Relaxed structures: amorphous Si77Na23 oxide

A learned potential made each cell by melting and quenching, and DFT then relaxed it at 0 K.

A cell of the glass, with its volume free (Na8O62Si29), relaxed in r2SCAN+rVV10:
99
Lattice="11.4594 0 0 0 11.4594 0 0 0 11.4594" pbc="T T T"
Si 7.772 4.409 0.124
O 7.458 7.962 0.081
Si 3.159 10.417 0.122
O 9.98 7.208 0.239
Si 9.531 10.791 0.326
O 3.438 0.329 0.911
O 0.083 5.251 0.922
Si 8.786 7.986 0.97
O 3.305 9.129 1.04
O 9.349 9.466 1.209
Si 4.425 1.571 1.338
O 9.851 0.466 1.445
O 2.741 6.684 1.585
O 7.948 4.196 1.732
Na 3.715 4.736 1.82
O 5.818 0.836 1.855
Si 3.199 8.011 2.313
O 3.881 2.532 2.442
O 10.456 3.49 2.422
Si 0.022 4.762 2.46
O 8.564 7.378 2.452
O 4.825 7.825 2.848
Si 9.076 0.537 2.87
Si 8.896 3.511 2.851
O 7.763 11.044 3.028
O 8.452 1.999 3.104
O 1.44 4.34 3.05
Si 6.229 0.104 3.212
O 10.766 5.821 3.503
O 2.423 8.729 3.498
O 5.23 10.323 3.532
Si 8.529 8.007 3.935
Si 5.472 8.764 3.962
Na 2.787 10.878 4.016
O 10.108 0.139 4.053
O 3.806 5.087 4.058
O 7.077 8.617 4.187
O 9.811 8.985 4.232
O 8.778 4.29 4.277
Na 4.925 3.168 4.405
Si 2.367 4.591 4.384
O 6.059 1.051 4.543
Si 9.712 5.543 4.711
O 8.716 6.784 4.989
Si 10.133 10.33 5.061
O 2.336 3.167 5.238
O 1.548 5.657 5.37
O 4.896 8.474 5.472
Na 1.763 8.441 5.55
Na 4.876 6.172 5.659
O 0.101 10.482 5.874
O 10.461 5.322 6.136
Si 6.141 0.767 6.157
O 3.109 10.279 6.21
O 8.954 10.399 6.193
O 5.311 4.27 6.524
O 5.835 10.675 6.525
O 7.662 1.187 6.601
Si 0.571 5.386 6.63
Si 4.5 9.67 6.577
O 1.371 1.316 6.798
Si 1.945 2.832 6.783
O 5.089 1.686 6.9
Si 0.311 0.154 7.093
Si 8.839 0.252 7.167
O 10.31 0.915 7.194
O 0.815 3.918 7.263
Si 4.804 3.186 7.525
O 0.849 6.654 7.609
O 3.181 3.069 7.779
Na 8.724 5.731 7.927
Na 8.049 8.682 7.951
O 4.584 8.883 8.023
O 9.954 7.689 8.223
O 0.625 10.848 8.469
O 8.455 11.165 8.621
Si 11.336 7.282 8.807
O 5.455 3.294 9.019
O 7.261 6.846 9.046
Si 5.069 9.113 9.547
O 6.56 9.764 9.49
O 0.703 8.484 9.605
O 6.307 0.931 9.685
Si 7.316 11.16 9.772
O 11.352 6.007 9.872
Si 0.53 10.094 9.895
Si 5.95 2.41 10.255
O 4.137 10.185 10.297
O 5.144 7.694 10.362
Si 6.657 6.969 10.482
O 10.601 10.541 10.612
O 7.326 3.035 10.867
O 1.676 10.52 10.925
O 9.243 4.801 10.981
Na 2.555 7.273 10.969
Si 10.526 5.774 11.238
O 8.098 11.181 11.164
O 6.633 5.537 11.322
O 4.828 2.342 11.403

A cell of the glass, with its volume free (Na8O62Si29), relaxed in r2SCAN+rVV10:
99
Lattice="11.3479 0 0 0 11.3479 0 0 0 11.3479" pbc="T T T"
Si 1.02 2.866 0.062
O 2.497 3.419 0.523
Si 9.856 5.904 0.605
O 6.802 8.936 0.57
Si 3.174 9.323 0.573
Si 1.572 6.612 0.69
O 11.326 6.557 0.783
O 2.427 10.734 0.776
O 8.873 7.171 0.889
O 2.151 8.104 0.885
O 11.199 10.885 0.859
O 7.735 2.927 1.147
Si 9.536 2.921 1.069
O 11.286 2.91 1.247
Si 9.683 11.209 1.28
O 4.508 5.127 1.424
O 9.551 4.588 1.506
O 4.389 9.244 1.634
Si 3.065 4.414 1.662
O 9.482 1.378 1.786
O 2.008 5.621 1.948
Si 5.908 8.82 1.905
O 6.034 7.252 2.278
O 5.453 2.34 2.43
O 9.193 10.154 2.416
Si 6.903 3.159 2.485
Si 5.444 5.799 2.607
O 6.634 4.726 2.82
O 3.147 3.527 3.045
O 6.565 9.835 2.98
Si 4.326 2.561 3.587
Si 8.088 9.922 3.566
O 7.772 2.521 3.701
O 4.523 6.023 3.898
Na 1.021 4.871 3.998
O 3.653 1.294 4.331
O 8.304 8.549 4.379
O 8.168 11.235 4.543
Si 8.224 1.483 4.822
O 5.169 3.307 4.777
O 0.455 0.387 5.105
Si 3.839 6.58 5.262
O 3.922 8.222 5.34
O 9.643 1.922 5.422
O 0.742 3.184 5.449
O 2.37 6.043 5.424
O 4.847 10.751 5.585
Si 11.249 1.874 5.651
O 7.391 6.383 5.724
Si 3.905 0.684 5.829
Si 7.807 7.988 5.849
O 7.094 1.625 6.003
Si 5.885 2.702 6.113
O 6.359 8.77 6.16
Si 4.827 9.247 6.195
Na 2.903 4.015 6.287
O 4.852 6.019 6.465
Si 0.996 0.016 6.621
O 2.586 0.299 6.633
O 4.643 1.844 6.751
O 6.478 3.991 6.829
Si 6.4 5.614 6.754
O 8.793 8.409 6.978
Na 7.585 10.565 6.968
Na 1.297 7.076 7.204
O 0.168 1.315 7.265
O 0.684 9.975 7.328
O 4.213 9.492 7.689
Na 0.775 3.474 7.912
O 9.908 3.739 8.279
O 2.411 4.866 8.264
O 6.882 5.986 8.258
Na 9.463 1.476 8.375
Na 9.396 6.974 8.55
O 3.058 7.386 8.709
Si 0.104 9.512 8.83
O 0.031 7.954 8.88
Si 4.097 8.587 9.022
O 10.084 10.412 9.039
O 7.642 11.238 9.044
O 5.573 7.975 9.218
Si 3.043 5.832 9.314
Si 5.962 6.436 9.508
O 4.636 5.535 9.686
Si 10.159 3.956 9.805
Si 8.654 10.287 9.815
O 1.105 10.238 9.923
O 8.427 8.658 10.029
O 0.424 3.765 10.184
O 9.709 5.435 10.384
O 3.744 9.324 10.403
O 9.442 2.785 10.738
O 2.255 5.966 10.739
O 1.243 1.364 10.832
Na 7.263 1.411 10.793
O 6.927 6.498 10.794
Si 7.763 7.822 11.257
O 8.758 10.977 11.314
Si 1.123 11.156 11.25

A cell of the glass, with its volume free (Na8O62Si29), relaxed in r2SCAN+rVV10:
99
Lattice="10.9611 0 0 0 10.9611 0 0 0 10.9611" pbc="T T T"
O 7.082 7.369 0.026
O 9.348 8.689 0.016
Si 4.802 1.591 0.247
O 4.789 5.575 0.686
Si 5.732 9.879 0.918
Si 8.768 3.673 0.965
Si 8.13 8.194 0.978
O 1.417 2.603 1.149
O 4.741 2.914 1.119
O 5.318 0.434 1.259
O 7.234 9.515 1.404
Na 2.425 10.853 1.47
O 9.345 5.123 1.588
O 4.641 8.917 1.594
O 7.274 3.378 1.771
Na 0.613 7.303 1.825
O 9.486 2.525 2.026
O 2.59 4.694 2.11
Si 4.074 5.392 2.139
O 8.778 7.491 2.25
Si 5.824 3.221 2.356
Si 1.921 3.285 2.544
O 2.109 8.859 2.522
O 3.761 6.807 2.754
Si 3.607 8.42 2.805
O 5.148 4.555 3.011
Si 9.058 5.82 3.046
O 3.594 0.021 3.388
O 5.595 2.023 3.437
O 3.001 2.525 3.494
Si 9.961 2.977 3.47
O 0.627 3.345 3.512
O 7.565 6.071 3.743
O 10.42 6.529 3.741
Si 4.153 1.388 3.9
O 9.256 4.335 3.965
Na 9.09 8.746 4.35
O 9.709 1.677 4.441
O 4.125 8.544 4.392
Na 1.753 10.055 4.515
Si 7.102 5.999 5.268
Si 0.044 6.761 5.262
O 1.476 5.931 5.439
O 5.489 6.285 5.368
O 0.191 8.329 5.472
O 4.289 1.411 5.562
Na 2.02 2.94 5.606
Si 4.614 7.638 5.628
O 0.902 1.006 5.887
Si 10.441 1.681 5.902
O 7.712 4.716 6.045
O 7.739 7.369 5.963
O 6.947 1.347 6.31
O 10.339 3.285 6.276
O 10.038 5.926 6.292
O 7.889 9.855 6.38
O 5.514 8.651 6.548
Si 9.284 4.521 6.565
O 3.393 7.241 6.649
Si 5.384 1.541 6.728
O 3.174 4.556 6.843
Si 2.367 5.977 6.775
Si 7.105 8.526 6.874
O 9.512 0.864 6.999
Si 8 0.369 7.052
Na 0.634 9.879 7.161
O 5.26 3.014 7.399
O 5.176 0.346 7.882
Si 3.912 3.664 8.004
O 1.501 6.138 8.134
O 9.038 4.247 8.153
O 2.93 2.418 8.309
O 7.167 8.351 8.475
Na 3.868 9.115 8.454
O 10.307 8.914 8.608
O 2.27 10.69 8.601
O 7.659 0.221 8.659
O 6.867 5.737 8.787
Si 6.129 0.264 9.217
Si 2.385 1.159 9.222
O 4.19 4.603 9.271
Si 8.305 5.109 9.289
O 9.132 6.514 9.415
Na 9.985 0.063 9.52
O 4.958 7.2 9.499
Si 6.597 7.186 9.458
Si 1.354 5.969 9.748
Si 10.02 7.849 9.711
O 0.924 1.709 9.772
O 5.914 1.648 10.023
O 1.139 4.414 10.126
Si 4.212 5.924 10.205
O 5.707 9.961 10.182
O 2.724 6.472 10.432
O 0.361 7.066 10.391
O 3.368 1.151 10.584
O 7.93 4.295 10.598
Si 0.581 2.996 10.733
O 9.964 3.103 10.794
